Relaxed structures from a DFT study of acetone adsorbed on bare NiSi(010), in the setting Pnma, whose b is the shortest axis

They can include metastable forms and reference structures, such as a clean host or a free molecule. Learned potentials proposed many of the starting structures, and made any amorphous part.

A slab (C3H6Ni40OSi40), relaxed in r2SCAN+rVV10 with the first 32 atoms held:
90
Lattice="10.1792 0 0 0 11.0949 0 0 0 28" pbc="T T F"
Si 4.181 0.468 5
Si 9.271 0.468 5
Si 1.636 2.305 5
Si 6.726 2.305 5
Ni 5.048 3.819 5
Ni 10.138 3.819 5
Ni 2.503 4.502 5
Ni 7.593 4.502 5
Si 4.181 6.016 5
Si 9.271 6.016 5
Si 1.636 7.853 5
Si 6.726 7.853 5
Ni 5.048 9.367 5
Ni 10.138 9.367 5
Ni 2.503 10.049 5
Ni 7.593 10.049 5
Ni 2.586 1.046 6.674
Ni 7.676 1.046 6.674
Ni 0.041 1.728 6.674
Ni 5.131 1.728 6.674
Si 3.453 3.242 6.674
Si 8.543 3.242 6.674
Si 0.908 5.079 6.674
Si 5.998 5.079 6.674
Ni 2.586 6.593 6.674
Ni 7.676 6.593 6.674
Ni 0.041 7.276 6.674
Ni 5.131 7.276 6.674
Si 3.453 8.79 6.674
Si 8.543 8.79 6.674
Si 0.908 10.627 6.674
Si 5.998 10.627 6.674
Si 4.188 5.866 8.221
Si 9.262 5.866 8.201
Si 1.644 8.005 8.208
Si 6.719 7.996 8.212
Ni 7.557 4.416 8.347
Si 9.244 0.545 8.392
Si 4.176 0.554 8.41
Si 1.631 2.232 8.393
Si 6.72 2.203 8.442
Ni 5.03 3.727 8.378
Ni 10.121 3.74 8.351
Ni 2.48 4.403 8.388
Ni 5.024 9.457 8.363
Ni 10.106 9.455 8.353
Ni 2.49 10.131 8.375
Ni 7.569 10.134 8.372
Ni 0.04 7.263 9.638
Ni 2.593 6.605 9.673
Ni 7.671 6.614 9.673
Ni 5.137 7.258 9.695
Si 5.97 5.147 9.927
Si 0.877 5.173 9.905
Si 3.44 8.711 9.934
Si 8.521 8.728 9.919
Ni 0.015 1.71 10.111
Si 8.581 3.311 10.135
Si 0.883 10.587 10.143
Ni 2.541 1.073 10.165
Ni 5.094 1.687 10.223
Si 3.427 3.254 10.205
Si 6.078 10.58 10.168
Ni 7.679 1.113 10.293
Ni 2.421 4.83 11.503
Ni 7.569 4.895 11.499
Ni 5.056 9.001 11.507
Ni 10.094 8.965 11.499
Si 4.132 0.038 11.567
Si 6.684 2.74 11.614
Ni 4.96 4.13 11.587
Ni 10.036 4.224 11.573
Si 4.219 6.335 11.586
Si 9.33 6.452 11.607
Si 1.716 7.513 11.589
Si 6.88 7.58 11.605
Ni 2.412 9.743 11.563
Ni 7.621 9.806 11.605
Si 1.445 2.622 11.713
Si 9.384 0.199 11.794
O 1.242 1.802 13.137
C 0.08 0.974 13.42
H 8.932 2.687 13.55
H 1.347 10.346 13.79
C 9.257 1.841 14.166
C 0.584 10.94 14.306
H 8.372 1.266 14.45
H 9.948 10.269 14.585
H 9.722 2.243 15.072
H 1.033 0.263 15.212

A slab (C3H6Ni40OSi40), relaxed in r2SCAN+rVV10 with the first 32 atoms held:
90
Lattice="10.1792 0 0 0 11.0949 0 0 0 28" pbc="T T F"
Si 4.181 0.468 5
Si 9.271 0.468 5
Si 1.636 2.305 5
Si 6.726 2.305 5
Ni 5.048 3.819 5
Ni 10.138 3.819 5
Ni 2.503 4.502 5
Ni 7.593 4.502 5
Si 4.181 6.016 5
Si 9.271 6.016 5
Si 1.636 7.853 5
Si 6.726 7.853 5
Ni 5.048 9.367 5
Ni 10.138 9.367 5
Ni 2.503 10.049 5
Ni 7.593 10.049 5
Ni 2.586 1.046 6.674
Ni 7.676 1.046 6.674
Ni 0.041 1.728 6.674
Ni 5.131 1.728 6.674
Si 3.453 3.242 6.674
Si 8.543 3.242 6.674
Si 0.908 5.079 6.674
Si 5.998 5.079 6.674
Ni 2.586 6.593 6.674
Ni 7.676 6.593 6.674
Ni 0.041 7.276 6.674
Ni 5.131 7.276 6.674
Si 3.453 8.79 6.674
Si 8.543 8.79 6.674
Si 0.908 10.627 6.674
Si 5.998 10.627 6.674
Si 4.191 5.87 8.213
Si 9.261 5.88 8.216
Si 1.631 8.002 8.204
Si 6.729 7.995 8.228
Ni 2.49 10.126 8.339
Si 4.182 0.544 8.397
Si 9.266 0.561 8.433
Si 1.611 2.237 8.385
Si 6.715 2.22 8.412
Ni 5.033 3.737 8.377
Ni 10.119 3.74 8.372
Ni 2.474 4.42 8.354
Ni 7.569 4.417 8.362
Ni 5.024 9.462 8.385
Ni 10.105 9.451 8.35
Ni 7.574 10.136 8.374
Ni 2.588 6.61 9.646
Ni 7.681 6.613 9.714
Ni 0.038 7.261 9.678
Ni 5.131 7.266 9.693
Si 0.889 5.152 9.92
Si 5.981 5.159 9.936
Si 3.416 8.713 9.917
Si 8.517 8.728 9.93
Ni 2.563 1.071 10.091
Si 3.435 3.29 10.142
Si 8.619 3.28 10.15
Si 0.967 10.557 10.139
Ni 7.643 1.078 10.21
Ni 5.076 1.704 10.201
Si 5.961 10.619 10.198
Ni 0.045 1.662 10.269
Ni 7.6 4.848 11.499
Ni 2.46 4.891 11.502
Ni 10.117 8.99 11.5
Ni 4.966 9.061 11.508
Si 9.245 0.05 11.62
Si 6.688 2.725 11.551
Ni 4.965 4.116 11.567
Ni 10.15 4.062 11.591
Si 4.262 6.338 11.603
Si 9.415 6.287 11.604
Si 1.692 7.427 11.602
Si 6.762 7.567 11.587
Ni 2.414 9.654 11.603
Ni 7.509 9.767 11.577
Si 4.007 0.191 11.729
Si 1.704 2.576 11.765
O 2.311 1.922 13.151
C 3.38 0.995 13.438
H 1.985 10.412 13.62
H 4.761 2.623 13.76
C 2.756 10.934 14.216
C 4.409 1.724 14.274
H 5.274 1.086 14.474
H 3.51 10.206 14.516
H 2.247 0.226 15.105
H 3.969 2.032 15.228

A slab (C3H6Ni40OSi40), relaxed in r2SCAN+rVV10 with the first 32 atoms held:
90
Lattice="10.1792 0 0 0 11.0949 0 0 0 28" pbc="T T F"
Si 4.181 0.468 5
Si 9.271 0.468 5
Si 1.636 2.305 5
Si 6.726 2.305 5
Ni 5.048 3.819 5
Ni 10.138 3.819 5
Ni 2.503 4.502 5
Ni 7.593 4.502 5
Si 4.181 6.016 5
Si 9.271 6.016 5
Si 1.636 7.853 5
Si 6.726 7.853 5
Ni 5.048 9.367 5
Ni 10.138 9.367 5
Ni 2.503 10.049 5
Ni 7.593 10.049 5
Ni 2.586 1.046 6.674
Ni 7.676 1.046 6.674
Ni 0.041 1.728 6.674
Ni 5.131 1.728 6.674
Si 3.453 3.242 6.674
Si 8.543 3.242 6.674
Si 0.908 5.079 6.674
Si 5.998 5.079 6.674
Ni 2.586 6.593 6.674
Ni 7.676 6.593 6.674
Ni 0.041 7.276 6.674
Ni 5.131 7.276 6.674
Si 3.453 8.79 6.674
Si 8.543 8.79 6.674
Si 0.908 10.627 6.674
Si 5.998 10.627 6.674
Si 4.191 0.323 8.214
Si 9.261 0.334 8.217
Si 6.729 2.447 8.229
Si 1.631 2.454 8.205
Ni 2.49 4.578 8.338
Ni 5.024 3.914 8.385
Ni 10.105 3.903 8.351
Ni 7.574 4.588 8.373
Si 4.182 6.091 8.397
Si 9.266 6.108 8.433
Si 1.611 7.785 8.385
Si 6.715 7.768 8.412
Ni 5.033 9.285 8.377
Ni 10.119 9.288 8.372
Ni 2.474 9.967 8.354
Ni 7.569 9.965 8.362
Ni 2.588 1.062 9.647
Ni 7.681 1.066 9.717
Ni 0.038 1.713 9.681
Ni 5.131 1.719 9.695
Si 3.415 3.166 9.918
Si 8.517 3.181 9.93
Si 0.889 10.699 9.921
Si 5.982 10.706 9.936
Si 0.968 5.009 10.139
Ni 2.563 6.619 10.091
Si 3.435 8.838 10.142
Si 8.618 8.827 10.149
Si 5.962 5.072 10.196
Ni 7.644 6.625 10.209
Ni 5.076 7.252 10.201
Ni 0.046 7.21 10.268
Ni 10.117 3.445 11.5
Ni 4.967 3.517 11.507
Ni 2.46 10.438 11.503
Ni 7.6 10.393 11.501
Si 9.415 0.736 11.605
Si 4.264 0.786 11.603
Si 1.691 1.879 11.602
Si 6.76 2.021 11.588
Ni 2.414 4.106 11.605
Ni 7.509 4.22 11.578
Si 9.245 5.598 11.619
Si 6.688 8.27 11.554
Ni 10.15 9.608 11.591
Ni 4.966 9.661 11.567
Si 4.008 5.739 11.728
Si 1.704 8.123 11.764
O 2.313 7.472 13.151
C 3.374 6.537 13.437
H 1.973 4.86 13.601
H 4.766 8.152 13.776
C 2.74 5.38 14.204
C 4.405 7.253 14.283
H 3.49 4.649 14.511
H 5.263 6.607 14.484
H 2.222 5.764 15.089
H 3.961 7.558 15.236

A slab (C3H6Ni40OSi40), relaxed in r2SCAN+rVV10 with the first 32 atoms held:
90
Lattice="10.1792 0 0 0 11.0949 0 0 0 28" pbc="T T F"
Si 4.181 0.468 5
Si 9.271 0.468 5
Si 1.636 2.305 5
Si 6.726 2.305 5
Ni 5.048 3.819 5
Ni 10.138 3.819 5
Ni 2.503 4.502 5
Ni 7.593 4.502 5
Si 4.181 6.016 5
Si 9.271 6.016 5
Si 1.636 7.853 5
Si 6.726 7.853 5
Ni 5.048 9.367 5
Ni 10.138 9.367 5
Ni 2.503 10.049 5
Ni 7.593 10.049 5
Ni 2.586 1.046 6.674
Ni 7.676 1.046 6.674
Ni 0.041 1.728 6.674
Ni 5.131 1.728 6.674
Si 3.453 3.242 6.674
Si 8.543 3.242 6.674
Si 0.908 5.079 6.674
Si 5.998 5.079 6.674
Ni 2.586 6.593 6.674
Ni 7.676 6.593 6.674
Ni 0.041 7.276 6.674
Ni 5.131 7.276 6.674
Si 3.453 8.79 6.674
Si 8.543 8.79 6.674
Si 0.908 10.627 6.674
Si 5.998 10.627 6.674
Si 4.169 5.865 8.204
Si 9.272 5.865 8.209
Si 1.648 7.988 8.218
Si 6.728 8.018 8.198
Ni 10.115 9.454 8.347
Si 4.165 0.563 8.418
Si 9.265 0.566 8.431
Si 1.614 2.211 8.412
Si 6.7 2.21 8.417
Ni 5.022 3.736 8.367
Ni 10.124 3.735 8.382
Ni 2.473 4.408 8.373
Ni 7.556 4.412 8.354
Ni 5.015 9.464 8.354
Ni 2.484 10.129 8.37
Ni 7.577 10.145 8.373
Ni 7.666 6.614 9.646
Ni 5.131 7.268 9.63
Ni 2.597 6.593 9.715
Ni 0.044 7.266 9.655
Si 0.899 5.166 9.937
Si 5.952 5.157 9.929
Si 3.426 8.718 9.929
Si 8.524 8.721 9.919
Si 8.571 3.303 10.141
Ni 2.542 1.085 10.199
Ni 7.631 1.094 10.232
Ni 5.081 1.681 10.235
Si 3.462 3.315 10.179
Si 0.93 10.546 10.159
Si 6.022 10.551 10.166
Ni 0.002 1.669 10.277
Ni 7.558 4.918 11.503
Ni 5.011 8.934 11.536
Ni 10.094 8.941 11.545
Si 4.128 0.03 11.63
Si 6.676 2.759 11.599
Ni 4.96 4.2 11.638
Ni 10.045 4.189 11.567
Si 9.327 6.432 11.59
Si 4.25 6.453 11.575
Si 1.733 7.493 11.649
Si 6.823 7.479 11.6
Ni 2.425 9.71 11.607
Ni 7.521 9.705 11.602
Si 9.227 0.033 11.654
Si 1.576 2.686 11.673
Ni 2.458 4.923 11.68
O 2.022 2.577 13.266
H 4.543 3.423 13.486
C 2.422 3.959 13.489
H 0.397 4.591 13.953
C 3.792 3.923 14.126
C 1.402 4.623 14.387
H 4.146 4.918 14.388
H 1.657 5.666 14.574
H 3.744 3.304 15.033
H 1.368 4.084 15.344

A slab (C3H6Ni40OSi40), relaxed in rev-vdW-DF2 with the first 32 atoms held:
90
Lattice="10.2708 0 0 0 11.1947 0 0 0 28.252" pbc="T T F"
Si 4.219 0.472 5.045
Si 9.354 0.472 5.045
Si 1.651 2.326 5.045
Si 6.787 2.326 5.045
Ni 5.093 3.853 5.045
Ni 10.229 3.853 5.045
Ni 2.526 4.543 5.045
Ni 7.661 4.543 5.045
Si 4.219 6.07 5.045
Si 9.354 6.07 5.045
Si 1.651 7.924 5.045
Si 6.787 7.924 5.045
Ni 5.093 9.451 5.045
Ni 10.229 9.451 5.045
Ni 2.526 10.139 5.045
Ni 7.661 10.139 5.045
Ni 2.609 1.055 6.734
Ni 7.745 1.055 6.734
Ni 0.041 1.744 6.734
Ni 5.177 1.744 6.734
Si 3.484 3.271 6.734
Si 8.62 3.271 6.734
Si 0.916 5.125 6.734
Si 6.052 5.125 6.734
Ni 2.609 6.652 6.734
Ni 7.745 6.652 6.734
Ni 0.041 7.341 6.734
Ni 5.177 7.341 6.734
Si 3.484 8.869 6.734
Si 8.62 8.869 6.734
Si 0.916 10.723 6.734
Si 6.052 10.723 6.734
Si 9.33 6 8.342
Si 4.2 0.506 8.441
Si 9.322 0.517 8.444
Si 1.634 2.294 8.438
Ni 5.082 3.809 8.412
Ni 10.214 3.818 8.413
Ni 2.513 4.497 8.446
Ni 7.633 4.499 8.406
Si 4.215 6.012 8.371
Si 1.644 7.994 8.354
Si 6.753 7.977 8.353
Ni 5.076 9.487 8.416
Ni 10.21 9.501 8.429
Ni 2.513 10.174 8.431
Ni 7.644 10.181 8.419
Si 6.778 2.269 8.468
Ni 7.724 6.663 9.929
Ni 0.03 7.329 9.907
Si 0.893 5.192 10.03
Ni 2.61 6.663 9.955
Ni 5.184 7.308 10.006
Si 8.594 8.828 10.027
Si 8.634 3.296 10.144
Si 6.034 5.14 10.054
Si 3.509 8.826 10.062
Ni 2.587 1.086 10.175
Ni 0.028 1.74 10.152
Ni 5.168 1.713 10.175
Si 3.497 3.253 10.17
Si 0.903 10.741 10.165
Si 6.112 10.714 10.156
Ni 7.764 1.102 10.274
Ni 10.137 4.086 11.63
Ni 2.447 4.627 11.582
Ni 7.624 4.697 11.609
Ni 5.119 9.32 11.619
Ni 10.176 9.281 11.564
Ni 2.477 10.008 11.619
Si 4.212 0.229 11.691
Si 6.755 2.557 11.742
Ni 5.026 3.976 11.674
Si 4.196 6.117 11.725
Si 9.337 6.266 11.735
Si 1.675 7.85 11.693
Si 6.9 7.861 11.746
Ni 7.68 10.037 11.66
Si 1.507 2.505 11.793
Si 9.447 0.317 11.874
O 1.29 1.689 13.239
C 0.018 1.05 13.541
H 9.192 2.942 13.551
H 1.013 10.366 14.027
C 9.392 2.08 14.218
H 8.421 1.644 14.503
C 0.327 11.092 14.491
H 9.676 10.56 14.773
H 9.89 2.466 15.123
H 0.803 0.293 15.403

A slab (C3H6Ni40OSi40), relaxed in vdW-DF2 with the first 32 atoms held:
90
Lattice="10.5823 0 0 0 11.5342 0 0 0 29.1088" pbc="T T F"
Si 4.347 0.486 5.198
Si 9.638 0.486 5.198
Si 1.701 2.396 5.198
Si 6.992 2.396 5.198
Ni 5.248 3.97 5.198
Ni 10.54 3.97 5.198
Ni 2.602 4.68 5.198
Ni 7.894 4.68 5.198
Si 4.347 6.254 5.198
Si 9.638 6.254 5.198
Si 1.701 8.164 5.198
Si 6.992 8.164 5.198
Ni 5.248 9.738 5.198
Ni 10.54 9.738 5.198
Ni 2.602 10.447 5.198
Ni 7.894 10.447 5.198
Ni 2.688 1.087 6.938
Ni 7.98 1.087 6.938
Ni 0.043 1.796 6.938
Ni 5.334 1.796 6.938
Si 3.59 3.37 6.938
Si 8.881 3.37 6.938
Si 0.944 5.28 6.938
Si 6.236 5.28 6.938
Ni 2.688 6.854 6.938
Ni 7.98 6.854 6.938
Ni 0.043 7.564 6.938
Ni 5.334 7.564 6.938
Si 3.59 9.138 6.938
Si 8.881 9.138 6.938
Si 0.944 11.048 6.938
Si 6.236 11.048 6.938
Si 4.311 0.474 8.648
Ni 5.259 3.973 8.643
Si 4.324 6.212 8.636
Si 9.598 6.208 8.616
Si 1.671 8.209 8.627
Si 6.941 8.198 8.62
Si 9.597 0.49 8.664
Si 1.669 2.405 8.659
Si 6.982 2.384 8.682
Ni 10.542 3.984 8.658
Ni 2.61 4.632 8.696
Ni 7.886 4.636 8.652
Ni 5.251 9.779 8.659
Ni 10.542 9.794 8.693
Ni 2.611 10.426 8.669
Ni 7.895 10.44 8.663
Si 0.941 5.375 10.335
Ni 2.67 6.886 10.332
Ni 7.921 6.89 10.299
Ni 0 7.527 10.288
Si 8.848 9.065 10.341
Ni 2.664 1.155 10.419
Ni 5.321 1.741 10.377
Ni 0.014 1.771 10.409
Si 3.636 3.309 10.405
Si 8.885 3.333 10.391
Si 6.223 5.312 10.364
Ni 5.31 7.493 10.37
Si 3.635 9.068 10.367
Si 0.952 11.144 10.421
Si 6.298 11.096 10.414
Ni 7.982 1.158 10.522
Ni 10.501 9.691 11.787
Ni 5.2 4.026 11.94
Ni 10.454 4.136 11.853
Ni 2.53 4.632 11.852
Ni 7.852 4.702 11.88
Ni 5.27 9.726 11.889
Ni 2.591 10.386 11.858
Ni 7.921 10.401 11.926
Si 4.339 0.312 12.016
Si 1.68 8.252 12
Si 1.515 2.535 12.12
Si 6.934 2.559 12.091
Si 4.276 6.146 12.069
Si 9.556 6.266 12.062
Si 7.032 8.252 12.073
Si 9.719 0.344 12.198
O 1.257 1.733 13.575
C 10.55 1.062 13.901
H 9.431 2.946 14.003
H 1.026 10.742 14.387
C 9.66 2.081 14.631
C 0.323 11.437 14.848
H 8.716 1.622 14.937
H 10.006 10.882 15.129
H 10.18 2.444 15.523
H 0.783 0.306 15.755
